Relaxed crystal structures

Cs3Au4 (Immm), relaxed in r2SCAN:
{"group": "Immm", "cell": {"a": 4.939, "b": 5.216, "c": 20.106}, "sites": [["Cs", "2a", 0, 0, 0], ["Cs", "4j", 0.5, 0, 0.1866], ["Au", "4i", 0, 0, 0.4326], ["Au", "4j", 0.5, 0, 0.372]]}
